Trigonal La2CAt2 from first principles

La2CAt2 was modelled from Lu2CAt2 (P-3m1; itself a constructed crystal) by replacing Lu by In, then replacing In by La.

Method
r2SCAN+D3(BJ): meta-GGA DFT (VASP), gave the structure
HSE06+D3(BJ): hybrid DFT (VASP), at the r2SCAN+D3(BJ) geometry
rev-vdW-DF2: plane-wave DFT (VASP), relaxed for itself
OFR2: meta-GGA DFT (VASP), at the r2SCAN+D3(BJ) geometry

Computing times, on virtual CPUs of a shared Intel Xeon server
Method | k-points | One run
r2SCAN+D3(BJ) (VASP) | 11×11×4 | 8.3 min on 1 CPU
rev-vdW-DF2 (VASP) | 11×11×4 | 4.5 min on 1 CPU
OFR2 (VASP) | 11×11×4 | 7.6 min on 1 CPU
rSCAN (VASP) | 11×11×4 | 20 min on 1 CPU
HSE06+D3(BJ) (VASP) | 6×6×2 | 6.6 min on 16 CPUs
HSEsol (VASP) | 6×6×2 | 4.4 min on 16 CPUs
One run is the wall time to compute the 5-atom cell from scratch, at fixed geometry with those k-points, plus any analysis of its bands, orbitals and charges, which differs between methods.

The formation energy's elemental references include diamond-cubic C. Spin-orbit coupling splits the 6p bands of At by 2 eV or more, so the gaps, masses and densities of states of a method without it are rough. OFR2 is an orbital-free form of r2SCAN, made for metals, which takes the density's Laplacian in place of the kinetic energy density. OFR2 typically makes a semiconductor's gap 1.0 eV too narrow.

Structure
Trigonal, P-3m1 (No. 164), with a = 4.130 Å, c = 11.140 Å
C 1a (0, 0, 0)
La 2d (1/3, 2/3, 0.1281)
At 2d (2/3, 1/3, 0.3402)

La has 3 At at 3.36 and 3 C at 2.78 Å.

Properties
Property | Method and value
Band gap (eV) | r2SCAN+D3(BJ) gives 0.53, HSE06+D3(BJ) gives 0.95, rev-vdW-DF2 gives 0.28, OFR2 gives 0.41
Formation energy (eV/atom) | r2SCAN+D3(BJ) gives −1.127, rev-vdW-DF2 gives −0.921
Volume per atom (Å³) | r2SCAN+D3(BJ) gives 32.91, rev-vdW-DF2 gives 32.56
Harmonic-mean electron mass (m_e) | r2SCAN+D3(BJ) gives 0.570, OFR2 gives 0.557
Harmonic-mean hole mass (m_e) | r2SCAN+D3(BJ) gives 1.57, OFR2 gives 1.69

In r2SCAN+D3(BJ) the gap is nearly direct; the valence edge is mainly C p and La d; the conduction edge is mainly La d.